Computed properties of CaInGaTe4 (I-4)

This crystal was built from MgInGaTe4 (I-4; itself a constructed crystal) by replacing Mg by Ca.

The geometry is from PBEsol (VASP, 450 eV cutoff) under symmetry constraints. Single-point runs followed with the hybrid HSE06 (VASP) and r2SCAN (GPAW).

Computing times, on virtual CPUs of a shared Intel Xeon server
Method | k-points | One run
PBEsol (VASP) | 8×8×8 | not given
r2SCAN (GPAW) | 8×8×8 | 4.8 min on 8 CPUs
mTASK (VASP) | 8×8×8 | not given
DD-r2SCANH (VASP) | 5×5×5 | not given
HSE06 (VASP) | 5×5×5 | not given
One run is the wall time to compute the 7-atom cell from scratch, at fixed geometry with those k-points, plus any analysis of its bands, orbitals and charges, which differs between methods. One run of DD-r2SCANH (VASP) leaves out the run for its permittivity.

The cell's proportions changed by 70% as it relaxed. Spin-orbit coupling is left out of the properties listed below, though the crystal holds Te.

Property | PBEsol | HSE06 | r2SCAN
Band gap (eV) | 0.63 | 1.27 | 0.98
Formation energy (eV/atom) | −0.592 | n/a | n/a
Volume per atom (Å³) | 32.04 | n/a | n/a
Harmonic-mean electron mass (m_e) | 0.215 | n/a | 0.263
Harmonic-mean hole mass (m_e) | 0.49 | n/a | 0.49

In PBEsol the gap is indirect; the valence edge is mainly Te p; the conduction edge is mainly Te p and In s. The machine-learned potential MACE-MPA-0 has no result, as it relaxes the crystal to another structure.

The crystal is tetragonal (I-4). Its primitive cell in JSON:
{"lattice_angstrom": [[-3.6325, 3.6325, 4.2498], [3.6325, -3.6325, 4.2498], [3.6325, 3.6325, -4.2498]], "species": ["Ca", "Ga", "In", "Te", "Te", "Te", "Te"], "fractional": [[0.0, 0.0, 0.0], [0.5, 0.5, 0.0], [0.25, 0.75, 0.5], [0.4677, 0.8924, 0.0247], [0.1076, 0.1323, 0.5753], [0.8677, 0.443, 0.9753], [0.557, 0.5323, 0.4247]]}

Ca has 8 Te at 3.28 to 3.57 Å; In has 4 Te at 2.81 Å; Ga has 4 Te at 2.61 Å.